Relaxed surfaces of MgMnO3 (R-3)

Miller indices refer to the conventional cell with roughly a = 4.9 Å, c = 13.7 Å. A slab's termination, or an adsorbate's site, needn't be the most stable one. Unless it was free, the lattice is the bulk crystal's, which may come from another functional.

A (01-12) slab with H2O added as an adsorbate (2 H, 8 Mg, 8 Mn and 25 O atoms, net moment 24 μB), relaxed in r2SCAN+U with the first 12 atoms held:
43
Lattice="4.9425 5.3883 0 -4.9425 5.3883 0 0 0 20.3196" pbc="T T F"
O -0.674 3.027 5.97
O -0.675 8.415 5.969
O -1.583 5.858 6.112
O 3.36 5.858 6.112
Mg -2.378 3.921 6.352
Mg 2.566 3.922 6.352
Mn -0.093 1.449 6.539
Mn -0.094 6.837 6.538
O -3.928 5.269 6.944
O 1.014 5.269 6.944
O 1.512 2.358 7.082
O 1.511 7.747 7.082
Mn -2.504 6.232 7.725
Mn 2.455 6.214 7.73
Mg 0.005 9.177 7.821
Mg 0.056 3.772 7.857
O -0.841 1.729 8.169
O -0.854 7.125 8.165
O -1.781 4.519 8.298
O 3.142 4.519 8.301
O -3.18 6.221 9.524
O 1.783 6.251 9.512
O 0.84 9.041 9.649
O 0.823 3.665 9.686
Mg -0.021 1.67 10.018
Mn -2.41 4.533 10.026
Mg -0.001 6.974 9.973
Mn 2.423 4.549 10.09
O -1.542 3.011 10.689
O -1.503 8.417 10.712
O -1.033 5.511 10.785
O 3.947 5.494 10.87
Mn 0.032 9.296 11.255
Mn 0.023 3.942 11.464
Mg 2.386 6.829 11.487
Mg -2.546 6.875 11.45
O 1.596 4.917 11.728
O -3.3 4.887 11.824
O 0.685 2.308 11.867
O 0.667 7.758 11.85
H -2.685 4.431 12.449
O -0.897 4.219 13.065
H -0.546 3.622 13.737

A (01-12) slab with H2O added as an adsorbate (2 H, 8 Mg, 8 Mn and 25 O atoms, net moment 24 μB), relaxed in r2SCAN+U with the first 12 atoms held:
43
Lattice="4.9425 5.3883 0 -4.9425 5.3883 0 0 0 20.3196" pbc="T T F"
O -0.674 3.027 5.97
O -0.675 8.415 5.969
O -1.583 5.858 6.112
O 3.36 5.858 6.112
Mg -2.378 3.921 6.352
Mg 2.566 3.922 6.352
Mn -0.093 1.449 6.539
Mn -0.094 6.837 6.538
O -3.928 5.269 6.944
O 1.014 5.269 6.944
O 1.512 2.358 7.082
O 1.511 7.747 7.082
Mn -2.494 6.222 7.73
Mn 2.447 6.222 7.731
Mg 0.02 3.781 7.818
Mg 0.017 9.168 7.818
O -0.85 1.741 8.164
O -0.843 7.119 8.174
O -1.786 4.523 8.31
O 3.156 4.526 8.311
O -3.179 6.252 9.507
O 1.79 6.255 9.507
O 0.842 9.036 9.644
O 0.837 3.646 9.659
Mg -0.055 1.614 9.989
Mg 0.013 7.001 10.006
Mn -2.464 4.549 10.084
Mn 2.489 4.581 10.091
O -1.517 3.036 10.737
O -1.527 8.426 10.73
O -1.015 5.508 10.856
O 3.932 5.497 10.851
Mn 0.071 3.968 11.265
Mn 0.078 9.326 11.269
Mg -2.575 6.863 11.431
O -3.371 4.923 11.704
O 1.562 4.927 11.713
Mg 2.395 6.867 11.685
O 0.661 2.358 11.883
O 0.641 7.755 11.856
H -0.455 1.891 12.872
O -1.347 1.684 13.327
H 3.74 6.362 13.954

A (01-12) slab with H2O added as an adsorbate (2 H, 8 Mg, 8 Mn and 25 O atoms, net moment 24 μB), relaxed in r2SCAN+U with the first 12 atoms held:
43
Lattice="4.9425 5.3883 0 -4.9425 5.3883 0 0 0 20.3196" pbc="T T F"
O -0.674 3.027 5.97
O -0.675 8.415 5.969
O -1.583 5.858 6.112
O 3.36 5.858 6.112
Mg -2.378 3.921 6.352
Mg 2.566 3.922 6.352
Mn -0.093 1.449 6.539
Mn -0.094 6.837 6.538
O -3.928 5.269 6.944
O 1.014 5.269 6.944
O 1.512 2.358 7.082
O 1.511 7.747 7.082
Mn -2.498 6.224 7.725
Mn 2.45 6.217 7.73
Mg 0.036 3.777 7.846
Mg 0.015 9.173 7.819
O -0.846 1.732 8.169
O -0.852 7.128 8.165
O -1.786 4.522 8.298
O 3.151 4.518 8.31
O -3.178 6.243 9.51
O 1.773 6.246 9.509
O 0.831 3.653 9.69
O 0.843 9.042 9.653
Mg -0.029 1.639 10.006
Mg -0.019 7.008 9.982
Mn 2.468 4.542 10.095
Mn -2.439 4.552 10.062
O -1.524 3.019 10.702
O -1.5 8.422 10.743
O -1.018 5.52 10.803
O 3.936 5.504 10.874
Mn 0.097 9.33 11.285
Mn 0.054 3.95 11.365
Mg 2.367 6.833 11.428
Mg -2.578 6.869 11.433
O 1.588 4.914 11.722
O -3.3 4.886 11.753
O 0.659 2.335 11.878
O 0.686 7.756 11.862
H -1.928 4.333 12.8
O -0.99 4.238 13.127
H -0.918 3.409 13.615

A (01-12) slab with NH3 added as an adsorbate (3 H, 8 Mg, 8 Mn, 1 N and 24 O atoms, net moment 24 μB), relaxed in r2SCAN+U with the first 12 atoms held:
44
Lattice="4.9425 5.3883 0 -4.9425 5.3883 0 0 0 20.3196" pbc="T T F"
O -0.674 3.027 5.97
O -0.675 8.415 5.969
O -1.583 5.858 6.112
O 3.36 5.858 6.112
Mg -2.378 3.921 6.352
Mg 2.566 3.922 6.352
Mn -0.093 1.449 6.539
Mn -0.094 6.837 6.538
O -3.928 5.269 6.944
O 1.014 5.269 6.944
O 1.512 2.358 7.082
O 1.511 7.747 7.082
Mn -2.495 6.222 7.732
Mn 2.447 6.222 7.73
Mg 0.018 3.779 7.818
Mg 0.019 9.169 7.815
O -0.844 1.731 8.173
O -0.849 7.128 8.166
O -1.784 4.528 8.311
O 3.156 4.524 8.31
O 1.761 6.249 9.506
O -3.154 6.258 9.512
O 0.843 3.646 9.645
O 0.841 9.038 9.645
Mg 0.004 1.61 10.004
Mg -0.054 6.999 9.995
Mn 2.482 4.549 10.086
Mn -2.456 4.577 10.09
O -1.524 3.038 10.722
O -1.521 8.423 10.734
O -1.013 5.5 10.865
O 3.923 5.509 10.861
Mn 0.077 3.94 11.266
Mn 0.08 9.34 11.259
Mg 2.366 6.865 11.418
Mg -2.559 6.862 11.642
O -3.381 4.915 11.708
O 1.573 4.92 11.711
O 0.634 2.37 11.863
O 0.671 7.755 11.868
H -0.6 7.177 13.209
N -1.556 6.962 13.523
H -1.539 6.095 14.045
H -1.862 7.691 14.155

A (01-12) slab with NH3 added as an adsorbate (3 H, 8 Mg, 8 Mn, 1 N and 24 O atoms, net moment 24 μB), relaxed in r2SCAN+U with the first 12 atoms held:
44
Lattice="4.9425 5.3883 0 -4.9425 5.3883 0 0 0 20.3196" pbc="T T F"
O -0.674 3.027 5.97
O -0.675 8.415 5.969
O -1.583 5.858 6.112
O 3.36 5.858 6.112
Mg -2.378 3.921 6.352
Mg 2.566 3.922 6.352
Mn -0.093 1.449 6.539
Mn -0.094 6.837 6.538
O -3.928 5.269 6.944
O 1.014 5.269 6.944
O 1.512 2.358 7.082
O 1.511 7.747 7.082
Mn -2.496 6.219 7.729
Mn 2.444 6.224 7.729
Mg 0.011 3.792 7.809
Mg 0.047 9.166 7.852
O -0.859 1.749 8.157
O -0.849 7.119 8.172
O -1.791 4.532 8.314
O 3.159 4.523 8.329
O 1.79 6.247 9.522
O -3.215 6.25 9.498
O 0.888 8.968 9.636
O 0.834 3.66 9.652
Mg -0.067 1.638 9.965
Mg 0.026 7.076 9.981
Mn -2.527 4.534 10.077
Mn 2.47 4.577 10.098
O -1.535 3.058 10.726
O -1.53 8.429 10.831
O 3.907 5.547 10.867
O -1.011 5.559 10.878
Mn 0.041 3.994 11.249
Mg -2.625 6.854 11.383
Mn -0.013 9.441 11.43
O 1.542 4.94 11.723
O -3.37 4.958 11.749
Mg 2.515 6.845 11.663
O 0.63 2.394 11.86
O 0.733 7.687 12.033
H 0.175 7.124 12.577
N -1.231 1.709 13.4
H -0.424 1.124 13.608
H -1.105 2.557 13.951

A (01-12) slab with NH3 added as an adsorbate (3 H, 8 Mg, 8 Mn, 1 N and 24 O atoms, net moment 24 μB), relaxed in r2SCAN+U with the first 12 atoms held:
44
Lattice="4.9425 5.3883 0 -4.9425 5.3883 0 0 0 20.3196" pbc="T T F"
O -0.674 3.027 5.97
O -0.675 8.415 5.969
O -1.583 5.858 6.112
O 3.36 5.858 6.112
Mg -2.378 3.921 6.352
Mg 2.566 3.922 6.352
Mn -0.093 1.449 6.539
Mn -0.094 6.837 6.538
O -3.928 5.269 6.944
O 1.014 5.269 6.944
O 1.512 2.358 7.082
O 1.511 7.747 7.082
Mn -2.493 6.218 7.729
Mn 2.445 6.223 7.724
Mg 0.015 3.786 7.82
Mg 0.036 9.167 7.846
O -0.852 1.74 8.165
O -0.849 7.121 8.169
O -1.793 4.521 8.311
O 3.156 4.521 8.306
O 1.759 6.242 9.5
O -3.174 6.252 9.509
O 0.846 3.644 9.655
O 0.828 9.044 9.682
Mg -0.025 1.622 9.983
Mg -0.032 7.038 10.006
Mn -2.484 4.546 10.09
Mn 2.497 4.555 10.078
O -1.509 3.039 10.731
O -1.525 8.419 10.744
O 3.916 5.531 10.826
O -1.013 5.509 10.864
Mn 0.086 3.952 11.276
Mg -2.584 6.848 11.422
Mg 2.354 6.877 11.392
Mn 0.06 9.34 11.384
O -3.35 4.924 11.733
O 1.601 4.914 11.731
O 0.668 2.37 11.877
O 0.672 7.72 11.878
H 3.15 4.364 13.065
N -0.783 9.676 13.226
H 4.519 5.154 13.608
H -0.559 8.903 13.84

A (01-12) slab (8 Mg, 8 Mn and 24 O atoms, net moment 24 μB), relaxed in r2SCAN+U with the first 12 atoms held:
40
Lattice="4.9425 5.3883 0 -4.9425 5.3883 0 0 0 20.3196" pbc="T T F"
O -0.674 3.027 5.97
O -0.675 8.415 5.969
O -1.583 5.858 6.112
O 3.36 5.858 6.112
Mg -2.378 3.921 6.352
Mg 2.566 3.922 6.352
Mn -0.093 1.449 6.539
Mn -0.094 6.837 6.538
O -3.928 5.269 6.944
O 1.014 5.269 6.944
O 1.512 2.358 7.082
O 1.511 7.747 7.082
Mn -2.495 6.221 7.729
Mn 2.448 6.222 7.729
Mg 0.02 3.78 7.82
Mg 0.02 9.169 7.82
O -0.848 1.735 8.169
O -0.847 7.123 8.169
O -1.785 4.525 8.311
O 3.157 4.525 8.31
O -3.168 6.255 9.509
O 1.775 6.254 9.509
O 0.838 3.653 9.65
O 0.839 9.043 9.648
Mg -0.031 1.61 9.999
Mg -0.031 6.998 9.999
Mn -2.458 4.557 10.09
Mn 2.485 4.557 10.089
O -1.522 3.032 10.737
O -1.521 8.42 10.734
O -1.024 5.51 10.876
O 3.919 5.509 10.872
Mn 0.084 3.941 11.281
Mn 0.085 9.329 11.28
Mg -2.575 6.857 11.464
Mg 2.368 6.857 11.463
O -3.37 4.919 11.708
O 1.574 4.919 11.707
O 0.664 2.363 11.849
O 0.664 7.751 11.848
